Relaxed structures from a DFT study of the gas-phase insertion In(CH3)3 + SiH2 → In(SiH2CH3)(CH3)2

They can include metastable forms and fragments. Learned potentials proposed many of the starting structures.

A free molecule (3 C, 11 H, 1 In and 1 Si atoms, singlet), relaxed in ωB97X-D3(BJ):
16
pbc="F F F"
In -0.248 0.266 -0.775
C 0.18 0.875 -2.796
H -0.253 0.15 -3.506
H 1.258 0.959 -2.998
H -0.292 1.85 -3.001
C -2.329 0.017 -0.267
H -2.987 0.568 -0.956
H -2.539 0.345 0.763
H -2.596 -1.052 -0.33
C 0.932 -0.843 2.576
H 0.21 -0.144 3.025
H 1.746 -1.007 3.299
H 0.415 -1.803 2.42
Si 1.583 -0.167 0.943
H 2.325 1.104 1.209
H 2.596 -1.118 0.392

The reactants' complex (3 C, 11 H, 1 In and 1 Si atoms, singlet), relaxed in ωB97X-D3(BJ):
16
pbc="F F F"
In -0.614 0.283 0.63
C -2.367 -0.941 0.547
H -3.271 -0.398 0.858
H -2.515 -1.324 -0.475
H -2.24 -1.812 1.209
C -0.385 2.23 1.489
H 0.367 2.197 2.294
H -1.326 2.62 1.903
H -0.016 2.934 0.726
C 1.182 -0.579 -0.276
H 1.19 -1.653 -0.051
H 0.985 -0.36 -1.346
H 2.066 -0.063 0.118
Si 2.758 -1.312 -2.066
H 2.615 0.058 -2.723
H 1.571 -1.882 -2.838
